Computed properties of Ta5VRhNi (P1)

Ta5VRhNi was derived from V6RhNi (Pm-3; itself a constructed crystal) by replacing 83.3% of the V by Ta in an ordered pattern, then rearranging the Ni and Rh atoms into a pattern of space group P1.

r2SCAN: meta-GGA DFT (our DFT code), gave the structure
HSE06: hybrid DFT (our DFT code), at the r2SCAN geometry

Computing times, on virtual CPUs of a shared AMD EPYC server
Method | k-points | One run
r2SCAN (our DFT code) | 5×5×4 | 2.1 min on 6 CPUs
r2SCAN (VASP) | 5×5×4 | not given
r2SCAN+rVV10 (our DFT code) | 5×5×4 | 2.3 min on 4 CPUs
HSE06 (our DFT code) | 5×5×4 | 3.4 min on 16 CPUs
HISS (our DFT code) | 5×5×4 | 3.2 min on 16 CPUs
One run is the wall time to compute the 24-atom cell from scratch, at fixed geometry with those k-points, plus any analysis of its bands, orbitals and charges, which differs between methods.

The properties listed below are for a state with no moment on Ni. HSE06 tends to make a metal's bands too wide and its moments too large, so a GGA is often nearer to measurement. The density of states is a broadened average over interpolated bands, and can be 20% or more from the value at the Fermi level itself.

Property | Method and value
Formation energy (eV/atom) | r2SCAN gives −0.194
Volume per atom (Å³) | r2SCAN gives 16.04
Density of states within 0.4 eV of E_F (states/eV per atom) | r2SCAN gives 0.88, HSE06 gives 0.64

It has no band gap in r2SCAN, and the states at the Fermi level are mainly Ta d and V d. It has none in HSE06 or HISS either.

At 0 K, the machine-learned potential PET-OMat-S finds no imaginary vibration at the zone centre. In r2SCAN another ordering, of space group P1, lies 3 meV/atom lower.

The crystal is triclinic (P1). Its primitive cell in fractional coordinates:
a, b, c = 7.113, 7.116, 8.737 Å; α, β, γ = 90.81°, 90.76°, 60.55°
Ta 0.3351 0.0844 0.0859
Ta 0.6673 0.4139 0.4177
Ta 0.9998 0.7549 0.7507
Ta 0.6697 0.9198 0.9192
Ta 0.0037 0.2467 0.2527
Ta 0.3313 0.586 0.5807
Ta 0.2457 0.9988 0.7485
Ta 0.5815 0.3335 0.0833
Ta 0.9199 0.6648 0.4146
Ta 0.0845 0.3281 0.5786
Ta 0.4116 0.6676 0.9174
Ta 0.7511 0.0004 0.2506
Ta 0.9179 0.4137 0.9176
Ta 0.2467 0.7515 0.2512
Ta 0.5842 0.0846 0.5802
V 0.0829 0.5826 0.084
V 0.4137 0.9201 0.4162
V 0.7525 0.248 0.7501
Ni 0.0003 0.0015 0.0002
Ni 0.3341 0.333 0.3328
Ni 0.9992 0.9992 0.5011
Rh 0.667 0.6667 0.667
Rh 0.3323 0.3332 0.8318
Rh 0.6672 0.6661 0.1671